Relaxed structures from a DFT study of Ti on Se's site in free-standing monolayer 2H-WSe2

They can include metastable forms and reference structures, such as a clean host or a free molecule. Learned potentials proposed many of the starting structures, and made any amorphous part.

A slab (Se71TiW36, charge +2), relaxed in r2SCAN+rVV10:
108
Lattice="19.7951 0 0 -9.8975 17.143 0 0 0 19" pbc="T T F"
Se 0.015 1.896 7.66
Se 3.332 1.883 7.832
Se 1.662 4.823 7.789
Se 8.202 16.149 7.789
Se -8.215 16.174 7.834
Se 6.602 1.917 7.92
Se 9.903 1.911 7.935
Se 13.199 1.912 7.913
Se 16.514 1.925 7.856
Se -1.658 4.736 7.857
Se 4.968 4.764 7.895
Se 8.258 4.762 7.932
Se 11.552 4.763 7.935
Se 14.847 4.761 7.919
Se -3.304 7.613 7.913
Se -0.007 7.64 7.892
Se 3.311 7.627 7.906
Se 6.609 7.621 7.924
Se 9.906 7.614 7.936
Se 13.198 7.614 7.935
Se -4.952 10.468 7.936
Se -1.66 10.481 7.92
Se 1.648 10.486 7.908
Se 4.953 10.474 7.92
Se 8.252 10.467 7.924
Se 11.552 10.467 7.933
Se -6.608 13.324 7.921
Se -3.306 13.333 7.929
Se -0.006 13.336 7.924
Se 3.289 13.329 7.908
Se 6.597 13.319 7.906
Se 9.906 13.316 7.896
Se -4.931 16.18 7.899
Se -1.652 16.196 7.929
Se 1.64 16.196 7.919
Se 4.927 16.186 7.891
W 19.754 0.051 9.383
W 1.588 2.867 9.381
W 3.297 0.001 9.525
W 16.536 0.007 9.501
W -1.502 2.77 9.462
W 0.014 5.677 9.502
W 3.289 5.683 9.542
W 8.269 14.31 9.542
W 6.58 0.01 9.586
W 9.896 0.003 9.595
W 13.199 0.008 9.575
W 14.878 2.844 9.565
W 4.92 2.87 9.555
W 8.246 2.859 9.599
W 11.563 2.859 9.599
W -3.272 5.693 9.566
W 6.597 5.714 9.588
W 9.903 5.711 9.604
W 13.207 5.708 9.598
W -1.655 8.565 9.575
W 1.651 8.575 9.565
W 4.952 8.566 9.585
W 8.254 8.568 9.598
W 11.552 8.568 9.605
W 14.853 8.557 9.6
W -3.303 11.428 9.596
W -0.003 11.424 9.585
W 3.298 11.429 9.581
W 6.604 11.428 9.585
W 9.896 11.43 9.589
W 13.193 11.43 9.599
W -4.966 14.296 9.586
W -1.655 14.289 9.593
W 1.652 14.29 9.585
W 4.946 14.283 9.565
W 11.522 14.304 9.556
Se 3.19 1.899 11.21
Se 6.563 1.918 11.244
Se 16.623 1.888 11.175
Se -1.572 4.659 11.175
Se 1.595 4.678 11.171
Se 14.882 4.741 11.242
Se 4.928 4.76 11.233
Se 0.005 7.576 11.204
Se 3.284 7.589 11.225
Se 1.649 10.468 11.247
Se 4.948 10.476 11.25
Se 3.306 13.338 11.247
Se -6.628 13.358 11.245
Se 6.616 13.361 11.225
Se 9.888 13.353 11.234
Se -4.976 16.206 11.24
Se 4.989 16.208 11.203
Se -8.299 16.29 11.211
Se 8.292 16.278 11.171
Ti 0.535 1.602 11.34
Se 9.903 1.906 11.263
Se 13.234 1.901 11.25
Se 8.242 4.762 11.265
Se 11.56 4.758 11.27
Se -3.277 7.588 11.251
Se 6.594 7.618 11.259
Se 9.901 7.617 11.271
Se 13.206 7.61 11.27
Se -4.948 10.471 11.264
Se -1.647 10.465 11.253
Se 8.247 10.48 11.259
Se 11.544 10.481 11.265
Se -3.312 13.34 11.256
Se 0.002 13.332 11.252
Se -1.662 16.198 11.256
Se 1.66 16.194 11.252

A slab (Se71TiW36, charge +2, net moment 2 μB), relaxed in r2SCAN+rVV10:
108
Lattice="19.7951 0 0 -9.8975 17.143 0 0 0 19" pbc="T T F"
Se 0.008 1.9 7.66
Se 3.333 1.888 7.804
Se 1.652 4.82 7.772
Se -8.219 16.17 7.806
Se 8.199 16.159 7.773
Se 6.6 1.914 7.893
Se 9.901 1.911 7.906
Se 13.21 1.913 7.895
Se 16.521 1.922 7.851
Se -1.653 4.731 7.851
Se 4.958 4.764 7.872
Se 8.259 4.762 7.905
Se 11.554 4.759 7.91
Se 14.848 4.76 7.895
Se -3.301 7.603 7.896
Se -0.009 7.639 7.867
Se 3.311 7.627 7.878
Se 6.607 7.617 7.895
Se 9.903 7.616 7.907
Se 13.203 7.614 7.91
Se -4.953 10.469 7.907
Se -1.656 10.481 7.894
Se 1.648 10.48 7.884
Se 4.95 10.475 7.893
Se 8.254 10.47 7.896
Se 11.552 10.466 7.905
Se -6.606 13.327 7.894
Se -3.305 13.329 7.9
Se -0.008 13.337 7.896
Se 3.294 13.332 7.884
Se 6.597 13.319 7.878
Se 9.901 13.324 7.873
Se -4.937 16.183 7.876
Se -1.649 16.197 7.899
Se 1.642 16.193 7.893
Se 4.927 16.188 7.867
W 19.763 0.043 9.365
W 1.599 2.862 9.362
W 3.282 0.009 9.499
W 16.521 0.001 9.49
W -1.51 2.775 9.473
W 4.921 2.866 9.532
W 0.011 5.691 9.49
W 3.283 5.694 9.519
W 1.651 8.566 9.541
W 4.954 14.287 9.541
W 8.257 14.309 9.52
W 11.525 14.305 9.534
W 6.584 0.005 9.557
W 9.899 0.005 9.568
W 13.198 0.004 9.552
W 8.243 2.859 9.571
W 11.56 2.852 9.574
W 14.884 2.856 9.551
W -3.28 5.682 9.551
W 6.595 5.711 9.56
W 9.905 5.714 9.577
W 13.206 5.708 9.575
W -4.938 8.562 9.574
W -1.653 8.568 9.553
W 4.953 8.567 9.558
W 8.249 8.57 9.569
W 11.551 8.564 9.577
W -3.303 11.424 9.568
W 0.001 11.428 9.558
W 3.295 11.43 9.555
W 6.604 11.427 9.558
W 9.899 11.433 9.561
W 13.192 11.432 9.572
W -4.961 14.294 9.558
W -1.659 14.291 9.565
W 1.65 14.285 9.558
Se 1.596 4.682 11.147
Se 8.289 16.276 11.148
Se 3.195 1.904 11.184
Se 6.565 1.913 11.218
Se 9.899 1.906 11.237
Se 13.235 1.901 11.226
Se 16.614 1.885 11.17
Se -1.573 4.668 11.169
Se 14.874 4.745 11.23
Se 4.923 4.761 11.206
Se 8.243 4.762 11.236
Se 11.557 4.754 11.243
Se -3.277 7.587 11.226
Se 0.003 7.585 11.189
Se 3.289 7.594 11.204
Se 6.594 7.614 11.231
Se 9.896 7.619 11.243
Se 13.208 7.613 11.243
Se -4.95 10.474 11.238
Se -1.645 10.469 11.227
Se 1.65 10.464 11.219
Se 4.946 10.477 11.222
Se 8.249 10.482 11.231
Se 11.544 10.479 11.237
Se -3.311 13.337 11.229
Se -0.002 13.334 11.226
Se 3.309 13.338 11.219
Se -6.623 13.358 11.22
Se 6.615 13.354 11.204
Se 9.885 13.355 11.207
Se -4.982 16.209 11.206
Se -1.659 16.198 11.229
Se 1.658 16.189 11.227
Se 4.979 16.204 11.189
Se -8.302 16.282 11.186
Ti 0.51 1.616 11.34

A slab (Se71TiW36), relaxed in r2SCAN+rVV10:
108
Lattice="19.7951 0 0 -9.8975 17.143 0 0 0 19" pbc="T T F"
Se 0.001 1.904 7.701
Se 3.335 1.883 7.85
Se -1.648 4.802 7.85
Se 1.649 4.802 7.85
Se -8.211 16.171 7.85
Se 8.212 16.17 7.849
Se 6.604 1.909 7.946
Se 13.192 1.909 7.946
Se 16.462 1.883 7.85
Se 4.953 4.763 7.936
Se 14.844 4.763 7.936
Se -3.305 7.62 7.946
Se 3.306 7.62 7.945
Se 0.001 7.651 7.92
Se -6.599 13.326 7.946
Se 6.601 13.326 7.945
Se 9.898 13.329 7.935
Se -4.92 16.174 7.92
Se 4.921 16.174 7.92
Se 9.898 1.908 7.964
Se 8.25 4.762 7.965
Se 11.546 4.762 7.965
Se 6.601 7.619 7.965
Se 9.898 7.618 7.971
Se 13.196 7.619 7.965
Se -4.951 10.474 7.964
Se -1.652 10.483 7.953
Se 1.654 10.483 7.953
Se 4.952 10.474 7.964
Se 8.249 10.473 7.965
Se 11.548 10.474 7.965
Se -3.294 13.326 7.954
Se 0 13.333 7.958
Se 3.295 13.326 7.953
Se -1.641 16.189 7.954
Se 1.642 16.189 7.953
W 0 0.071 9.437
W -1.586 2.82 9.438
W 1.588 2.82 9.438
W 3.296 0.002 9.533
W 16.501 0.002 9.533
W 0 5.709 9.533
W 6.596 0 9.606
W 9.898 0 9.624
W 13.2 0 9.605
W 4.919 2.851 9.582
W 8.242 2.855 9.626
W 11.555 2.855 9.626
W 14.878 2.851 9.582
W -3.279 5.69 9.581
W 3.28 5.69 9.581
W 6.591 5.709 9.622
W 9.898 5.712 9.634
W 13.206 5.709 9.622
W -4.944 8.565 9.626
W -1.648 8.568 9.605
W 1.65 8.568 9.605
W 4.945 8.565 9.626
W 8.248 8.571 9.634
W 11.549 8.571 9.634
W -6.6 11.434 9.626
W -3.299 11.428 9.624
W 0.001 11.426 9.621
W 3.301 11.428 9.624
W 6.601 11.434 9.626
W 9.898 11.438 9.622
W -8.258 14.314 9.581
W -4.951 14.287 9.605
W -1.65 14.286 9.621
W 1.652 14.286 9.621
W 4.952 14.287 9.605
W 8.259 14.314 9.581
Se 3.183 1.892 11.201
Se 16.614 1.892 11.2
Se -1.58 4.666 11.2
Se 1.581 4.666 11.199
Se 0.001 7.584 11.244
Se -4.978 16.207 11.245
Se 4.979 16.207 11.244
Se -8.296 16.297 11.2
Se 8.296 16.297 11.199
Ti 0.002 1.902 11.293
Se 6.56 1.905 11.268
Se 9.898 1.904 11.29
Se 13.237 1.905 11.268
Se 4.917 4.743 11.26
Se 14.879 4.743 11.26
Se 8.238 4.757 11.293
Se 11.558 4.757 11.292
Se -3.28 7.584 11.268
Se 3.281 7.584 11.268
Se 6.59 7.612 11.292
Se 9.898 7.618 11.299
Se 13.206 7.611 11.292
Se -4.948 10.475 11.29
Se -1.648 10.465 11.283
Se 1.65 10.465 11.283
Se 4.95 10.475 11.289
Se 8.25 10.487 11.292
Se 11.546 10.487 11.292
Se -3.307 13.339 11.283
Se 0.001 13.333 11.286
Se 3.309 13.339 11.283
Se -6.618 13.366 11.268
Se 6.619 13.366 11.268
Se 9.898 13.37 11.26
Se -1.658 16.195 11.283
Se 1.66 16.195 11.283

A slab (Se71TiW36, charge +1, net moment 1 μB), relaxed in r2SCAN+rVV10:
108
Lattice="19.7951 0 0 -9.8975 17.143 0 0 0 19" pbc="T T F"
Se 0.012 1.897 7.674
Se 3.336 1.884 7.817
Se 1.652 4.828 7.786
Se -8.214 16.169 7.82
Se 8.193 16.155 7.787
Se 6.602 1.915 7.916
Se 9.903 1.91 7.931
Se 13.205 1.913 7.916
Se 16.517 1.921 7.861
Se -1.653 4.735 7.861
Se 4.962 4.764 7.89
Se 8.258 4.762 7.927
Se 11.554 4.761 7.934
Se 14.85 4.759 7.916
Se -3.303 7.607 7.916
Se -0.01 7.643 7.883
Se 3.308 7.628 7.897
Se 6.607 7.619 7.918
Se 9.906 7.614 7.932
Se 13.201 7.613 7.934
Se -4.952 10.468 7.932
Se -1.659 10.481 7.918
Se 1.646 10.485 7.907
Se 4.95 10.475 7.913
Se 8.252 10.468 7.918
Se 11.552 10.467 7.928
Se -6.607 13.325 7.917
Se -3.304 13.33 7.924
Se -0.008 13.337 7.92
Se 3.289 13.331 7.906
Se 6.594 13.32 7.897
Se 9.903 13.32 7.891
Se -4.932 16.18 7.897
Se -1.65 16.195 7.923
Se 1.64 16.196 7.917
Se 4.923 16.186 7.882
W 19.762 0.035 9.376
W 1.606 2.867 9.373
W 3.287 0.007 9.514
W 16.516 0.001 9.501
W -1.512 2.776 9.478
W 4.917 2.867 9.548
W 0.008 5.696 9.502
W 3.287 5.693 9.534
W 8.26 14.306 9.534
W 11.522 14.309 9.55
W 6.585 0.007 9.579
W 9.895 0.004 9.591
W 13.201 0.004 9.572
W 8.245 2.859 9.593
W 11.561 2.855 9.595
W 14.883 2.851 9.566
W -3.276 5.685 9.567
W 6.596 5.712 9.58
W 9.902 5.712 9.599
W 13.209 5.706 9.597
W -4.941 8.56 9.596
W -1.651 8.564 9.572
W 1.648 8.569 9.559
W 4.949 8.568 9.577
W 8.252 8.569 9.59
W 11.551 8.568 9.6
W -3.304 11.428 9.592
W -0.003 11.427 9.58
W 3.298 11.428 9.575
W 6.601 11.429 9.577
W 9.898 11.431 9.581
W 13.193 11.429 9.594
W -4.962 14.293 9.579
W -1.657 14.289 9.588
W 1.648 14.288 9.58
W 4.95 14.288 9.558
Se 3.193 1.904 11.197
Se 6.562 1.916 11.236
Se 13.236 1.901 11.244
Se 16.618 1.883 11.179
Se -1.57 4.665 11.179
Se 1.595 4.683 11.157
Se 14.881 4.741 11.244
Se 4.923 4.761 11.223
Se -3.277 7.586 11.245
Se 0.005 7.583 11.206
Se 3.285 7.591 11.219
Se 6.592 7.616 11.249
Se -1.648 10.466 11.247
Se 1.65 10.466 11.238
Se 4.947 10.476 11.242
Se 8.246 10.482 11.249
Se -0.001 13.333 11.247
Se 3.308 13.338 11.237
Se -6.627 13.359 11.237
Se 6.614 13.359 11.219
Se 9.885 13.356 11.224
Se -4.982 16.209 11.225
Se 1.659 16.193 11.246
Se 4.981 16.204 11.205
Se -8.302 16.285 11.199
Se 8.287 16.275 11.157
Ti 0.503 1.62 11.326
Se 9.901 1.906 11.258
Se 8.24 4.762 11.257
Se 11.558 4.756 11.264
Se 9.898 7.618 11.264
Se 13.206 7.611 11.264
Se -4.949 10.472 11.259
Se 11.542 10.482 11.258
Se -3.312 13.34 11.251
Se -1.662 16.198 11.251

A slab (Se71TiW36, charge +1, net moment 3 μB), relaxed in r2SCAN+rVV10:
108
Lattice="19.7951 0 0 -9.8975 17.143 0 0 0 19" pbc="T T F"
Se 0.004 1.902 7.553
Se 3.324 1.908 7.69
Se 16.506 1.922 7.729
Se -1.66 4.744 7.729
Se 1.657 4.786 7.692
Se -8.24 16.167 7.691
Se 8.231 16.172 7.693
Se 6.6 1.918 7.787
Se 9.9 1.912 7.803
Se 13.202 1.914 7.79
Se 4.959 4.765 7.776
Se 8.253 4.764 7.805
Se 11.548 4.764 7.808
Se 14.842 4.764 7.787
Se -3.305 7.609 7.789
Se -0.005 7.63 7.763
Se 3.307 7.619 7.781
Se 6.604 7.619 7.802
Se 9.9 7.617 7.811
Se 13.195 7.616 7.808
Se -4.954 10.47 7.802
Se -1.655 10.477 7.789
Se 1.651 10.478 7.786
Se 4.953 10.473 7.797
Se 8.25 10.471 7.802
Se 11.547 10.469 7.805
Se -6.609 13.325 7.787
Se -3.301 13.328 7.789
Se -0.002 13.334 7.79
Se 3.298 13.331 7.786
Se 6.602 13.326 7.781
Se 9.899 13.322 7.776
Se -4.932 16.181 7.757
Se -1.646 16.195 7.789
Se 1.646 16.195 7.789
Se 4.936 16.189 7.764
W 0.006 0.077 9.271
W -1.54 2.794 9.341
W 1.586 2.813 9.27
W 3.276 0.013 9.373
W 6.588 0.007 9.442
W 13.205 0.005 9.446
W 16.52 0.017 9.386
W 4.916 2.86 9.429
W 14.878 2.857 9.44
W -3.284 5.686 9.439
W -0.003 5.684 9.386
W 3.286 5.691 9.423
W -1.65 8.561 9.446
W 1.648 8.561 9.44
W -4.96 14.291 9.442
W 4.956 14.291 9.441
W 8.262 14.307 9.423
W 11.528 14.312 9.429
W 9.897 0.003 9.46
W 8.242 2.859 9.467
W 11.557 2.857 9.468
W 6.594 5.711 9.463
W 9.899 5.713 9.477
W 13.204 5.71 9.47
W -4.944 8.562 9.468
W 4.946 8.565 9.461
W 8.249 8.57 9.473
W 11.549 8.57 9.477
W -3.302 11.427 9.46
W -0.002 11.425 9.453
W 3.3 11.428 9.455
W 6.602 11.434 9.461
W 9.898 11.433 9.463
W 13.192 11.432 9.466
W -1.655 14.288 9.454
W 1.651 14.288 9.453
Se 1.589 4.667 11.034
Se 8.3 16.289 11.034
Se 3.176 1.889 11.055
Se 6.563 1.907 11.11
Se 9.899 1.903 11.129
Se 13.232 1.903 11.116
Se 16.611 1.898 11.059
Se -1.587 4.665 11.058
Se 14.872 4.747 11.118
Se 4.923 4.752 11.106
Se 8.24 4.758 11.136
Se 11.556 4.757 11.138
Se -3.28 7.589 11.116
Se 0.001 7.577 11.085
Se 3.282 7.589 11.106
Se 6.59 7.615 11.132
Se 9.897 7.619 11.143
Se 13.205 7.614 11.138
Se -4.947 10.475 11.129
Se -1.648 10.465 11.118
Se 1.648 10.464 11.114
Se 4.947 10.477 11.124
Se 8.247 10.484 11.132
Se 11.546 10.484 11.136
Se -3.311 13.341 11.116
Se -0.001 13.334 11.117
Se 3.308 13.34 11.114
Se -6.619 13.362 11.11
Se 6.616 13.362 11.106
Se 9.893 13.36 11.106
Se -4.986 16.212 11.081
Se -1.663 16.196 11.116
Se 1.659 16.194 11.118
Se 4.985 16.21 11.085
Se -8.296 16.305 11.055
Ti 0.34 1.711 11.447

A slab (Se71TiW36, charge +1, net moment 1 μB), relaxed in HSE06:
108
Lattice="19.7233 0 0 -9.8616 17.0809 0 0 0 19" pbc="T T F"
Se 0.012 1.891 7.665
Se 3.321 1.882 7.796
Se 16.46 1.916 7.834
Se -1.648 4.715 7.835
Se 1.648 4.805 7.765
Se -8.19 16.112 7.798
Se 8.169 16.099 7.766
Se 6.575 1.909 7.887
Se 9.866 1.904 7.899
Se 13.159 1.907 7.885
Se 4.944 4.748 7.864
Se 8.227 4.745 7.895
Se 11.513 4.745 7.901
Se 14.797 4.742 7.887
Se -3.291 7.578 7.886
Se -0.009 7.614 7.854
Se 3.296 7.6 7.868
Se 6.582 7.592 7.887
Se 9.87 7.587 7.899
Se 13.153 7.585 7.902
Se -4.934 10.431 7.899
Se -1.654 10.443 7.886
Se 1.64 10.447 7.875
Se 4.932 10.437 7.881
Se 8.222 10.431 7.887
Se 11.51 10.43 7.896
Se -6.585 13.279 7.888
Se -3.294 13.284 7.892
Se -0.009 13.29 7.887
Se 3.278 13.284 7.874
Se 6.572 13.273 7.867
Se 9.866 13.273 7.864
Se -4.921 16.126 7.872
Se -1.647 16.138 7.892
Se 1.634 16.138 7.885
Se 4.907 16.128 7.853
W 19.69 0.032 9.359
W -1.514 2.77 9.45
W 1.603 2.86 9.357
W 3.268 0.011 9.489
W 6.56 0.008 9.546
W 13.154 0.004 9.537
W 16.456 0.001 9.473
W 14.829 2.842 9.535
W 4.9 2.858 9.521
W -3.265 5.664 9.535
W 0.009 5.676 9.473
W 3.277 5.676 9.506
W 6.572 5.693 9.547
W -1.645 8.534 9.537
W 1.642 8.538 9.525
W 4.931 8.538 9.542
W -0.003 11.387 9.544
W 3.286 11.388 9.54
W 6.576 11.389 9.542
W 9.861 11.39 9.547
W -4.945 14.242 9.547
W 1.642 14.237 9.544
W 4.932 14.236 9.525
W 8.228 14.252 9.506
W 11.48 14.255 9.522
W 9.859 0.004 9.555
W 8.215 2.85 9.558
W 11.519 2.846 9.56
W 9.867 5.692 9.563
W 13.161 5.686 9.561
W -4.923 8.529 9.56
W 8.221 8.539 9.555
W 11.509 8.537 9.564
W -3.292 11.387 9.555
W 13.145 11.388 9.559
W -1.652 14.239 9.552
Se 16.552 1.875 11.146
Se -1.566 4.654 11.146
Se 1.592 4.676 11.128
Se 8.25 16.21 11.129
Se 3.19 1.9 11.169
Se 6.541 1.91 11.2
Se 9.865 1.899 11.219
Se 13.186 1.894 11.206
Se 4.908 4.747 11.189
Se 8.212 4.746 11.219
Se 11.516 4.74 11.225
Se 14.824 4.726 11.209
Se -3.265 7.561 11.206
Se 0.004 7.559 11.17
Se 3.274 7.568 11.184
Se 6.568 7.591 11.211
Se 9.862 7.591 11.224
Se 13.158 7.584 11.225
Se -4.931 10.435 11.219
Se -1.642 10.43 11.207
Se 1.643 10.43 11.198
Se 4.929 10.44 11.203
Se 8.215 10.444 11.211
Se 11.501 10.443 11.22
Se -6.601 13.308 11.201
Se -3.299 13.292 11.213
Se -0.001 13.286 11.208
Se 3.294 13.29 11.198
Se 6.587 13.308 11.184
Se 9.848 13.304 11.19
Se -1.655 16.139 11.212
Se 1.652 16.135 11.207
Se 4.96 16.144 11.17
Se -8.27 16.217 11.17
Se -4.964 16.151 11.189
Ti 0.507 1.611 11.335

A slab (Se71TiW36), relaxed in HSE06:
108
Lattice="19.7233 0 0 -9.8616 17.0809 0 0 0 19" pbc="T T F"
Se 0 1.898 7.707
Se 3.323 1.877 7.844
Se 16.403 1.879 7.848
Se -1.644 4.784 7.848
Se 1.643 4.786 7.845
Se -8.184 16.112 7.846
Se 8.182 16.112 7.846
Se 6.579 1.903 7.94
Se 13.145 1.903 7.941
Se 4.935 4.747 7.93
Se 14.789 4.747 7.932
Se -3.294 7.592 7.942
Se -0.001 7.623 7.916
Se 3.294 7.593 7.94
Se -1.647 10.445 7.948
Se 1.647 10.445 7.948
Se -6.577 13.279 7.941
Se -3.283 13.279 7.948
Se 3.283 13.279 7.948
Se 6.576 13.279 7.94
Se 9.862 13.28 7.931
Se -4.903 16.116 7.915
Se -1.636 16.131 7.948
Se 1.636 16.131 7.948
Se 4.904 16.117 7.916
Se 9.862 1.902 7.958
Se 8.22 4.746 7.959
Se 11.504 4.746 7.96
Se 6.577 7.592 7.959
Se 9.862 7.592 7.966
Se 13.147 7.592 7.96
Se -4.934 10.436 7.959
Se 4.934 10.436 7.958
Se 8.218 10.436 7.959
Se 11.505 10.436 7.96
Se 0 13.285 7.953
W 0 0.065 9.432
W -1.585 2.814 9.435
W 1.589 2.814 9.43
W 3.283 0.003 9.525
W 16.44 0.003 9.526
W -0.001 5.688 9.526
W 6.571 0.001 9.596
W 9.862 0.001 9.615
W 13.152 0.001 9.597
W 4.901 2.843 9.574
W 8.212 2.846 9.616
W 11.512 2.846 9.617
W 14.822 2.843 9.576
W -3.269 5.67 9.576
W 3.27 5.67 9.573
W 6.567 5.689 9.613
W 9.862 5.693 9.625
W 13.156 5.689 9.614
W -4.927 8.535 9.618
W -1.643 8.537 9.597
W 1.643 8.537 9.596
W 4.927 8.535 9.616
W 8.217 8.541 9.625
W 11.506 8.541 9.625
W -6.577 11.393 9.617
W -3.288 11.387 9.615
W 0 11.385 9.612
W 3.288 11.387 9.615
W 6.577 11.393 9.616
W 9.862 11.396 9.613
W -4.934 14.236 9.597
W -1.645 14.235 9.612
W 1.645 14.235 9.612
W 4.933 14.236 9.596
W -8.23 14.262 9.575
W 8.229 14.261 9.574
Se 3.175 1.885 11.189
Se 16.549 1.885 11.19
Se -1.576 4.653 11.191
Se 1.577 4.653 11.188
Se 4.901 4.727 11.249
Se 0 7.558 11.233
Se -4.96 16.149 11.232
Se 4.96 16.149 11.233
Se -8.264 16.236 11.19
Se 8.264 16.235 11.189
Ti 0.01 1.896 11.293
Se 6.537 1.899 11.255
Se 9.862 1.898 11.277
Se 13.186 1.899 11.257
Se 8.208 4.741 11.28
Se 11.515 4.741 11.28
Se 14.822 4.727 11.251
Se -3.269 7.559 11.257
Se 3.27 7.558 11.255
Se 6.566 7.585 11.279
Se 9.861 7.591 11.287
Se 13.157 7.585 11.281
Se -4.931 10.438 11.278
Se -1.643 10.428 11.271
Se 1.643 10.428 11.27
Se 4.931 10.438 11.277
Se 8.219 10.449 11.28
Se 11.503 10.449 11.28
Se -6.595 13.317 11.256
Se -3.296 13.291 11.27
Se 0 13.285 11.273
Se 3.296 13.291 11.27
Se 6.594 13.317 11.256
Se 9.861 13.32 11.25
Se -1.653 16.137 11.27
Se 1.653 16.136 11.27

A slab (Se71TiW36, charge +2), relaxed in HSE06:
108
Lattice="19.7233 0 0 -9.8616 17.0809 0 0 0 19" pbc="T T F"
Se 0.01 1.892 7.66
Se 3.316 1.88 7.814
Se 16.447 1.919 7.824
Se -1.656 4.723 7.827
Se 1.655 4.8 7.77
Se -8.194 16.119 7.821
Se 8.181 16.095 7.772
Se 6.575 1.911 7.895
Se 9.865 1.905 7.906
Se 13.15 1.906 7.886
Se 4.947 4.749 7.873
Se 8.226 4.747 7.906
Se 11.508 4.747 7.907
Se 14.79 4.746 7.892
Se -3.294 7.586 7.888
Se -0.008 7.61 7.869
Se 3.297 7.597 7.884
Se 6.583 7.594 7.899
Se 9.868 7.589 7.91
Se 13.148 7.589 7.908
Se -4.936 10.432 7.91
Se -1.654 10.443 7.895
Se 1.641 10.446 7.884
Se 4.933 10.436 7.896
Se 8.221 10.431 7.9
Se 11.507 10.431 7.908
Se -6.588 13.279 7.899
Se -3.297 13.285 7.904
Se -0.008 13.288 7.897
Se 3.278 13.281 7.883
Se 6.575 13.272 7.883
Se 9.868 13.271 7.877
Se -4.919 16.123 7.876
Se -1.649 16.138 7.902
Se 1.633 16.137 7.892
Se 4.91 16.128 7.867
W 19.68 0.053 9.378
W -1.527 2.773 9.425
W 1.587 2.857 9.37
W 3.284 0.002 9.504
W 13.15 0.009 9.544
W 16.48 0.007 9.476
W 14.823 2.836 9.536
W 4.904 2.863 9.531
W -3.264 5.672 9.537
W 0.016 5.652 9.478
W 3.274 5.661 9.52
W -1.651 8.533 9.547
W 1.643 8.541 9.538
W 4.929 14.233 9.537
W 8.237 14.261 9.521
W 11.478 14.252 9.536
W 6.554 0.009 9.557
W 9.859 0.005 9.564
W 8.215 2.85 9.568
W 11.518 2.849 9.567
W 6.572 5.695 9.56
W 9.866 5.692 9.574
W 13.155 5.689 9.567
W 4.933 8.536 9.558
W 8.222 8.538 9.57
W 11.508 8.538 9.575
W 14.797 8.528 9.57
W -3.293 11.387 9.567
W -0.003 11.384 9.556
W 3.285 11.388 9.553
W 6.579 11.388 9.558
W 9.859 11.39 9.563
W 13.144 11.389 9.572
W -4.95 14.247 9.559
W -1.651 14.238 9.563
W 1.644 14.237 9.554
Se 16.553 1.882 11.142
Se -1.572 4.646 11.141
Se 3.195 1.89 11.191
Se 6.543 1.911 11.212
Se 9.866 1.9 11.229
Se 13.183 1.895 11.215
Se 1.588 4.664 11.152
Se 4.912 4.746 11.206
Se 8.213 4.746 11.231
Se 11.515 4.741 11.235
Se 14.822 4.726 11.209
Se 0.002 7.548 11.174
Se -3.269 7.561 11.218
Se 3.272 7.563 11.196
Se 6.57 7.591 11.228
Se 9.863 7.59 11.238
Se 13.157 7.583 11.236
Se -4.931 10.433 11.231
Se -1.642 10.428 11.219
Se 1.642 10.43 11.215
Se 4.928 10.439 11.218
Se 8.215 10.442 11.229
Se 11.501 10.442 11.234
Se -6.602 13.307 11.217
Se -3.3 13.292 11.224
Se 0 13.285 11.219
Se 3.293 13.29 11.214
Se 6.588 13.312 11.197
Se 9.849 13.302 11.208
Se -4.956 16.147 11.212
Se -1.656 16.14 11.222
Se 1.653 16.136 11.217
Se -8.263 16.225 11.195
Se 4.968 16.152 11.171
Se 8.255 16.218 11.152
Ti 0.581 1.586 11.34
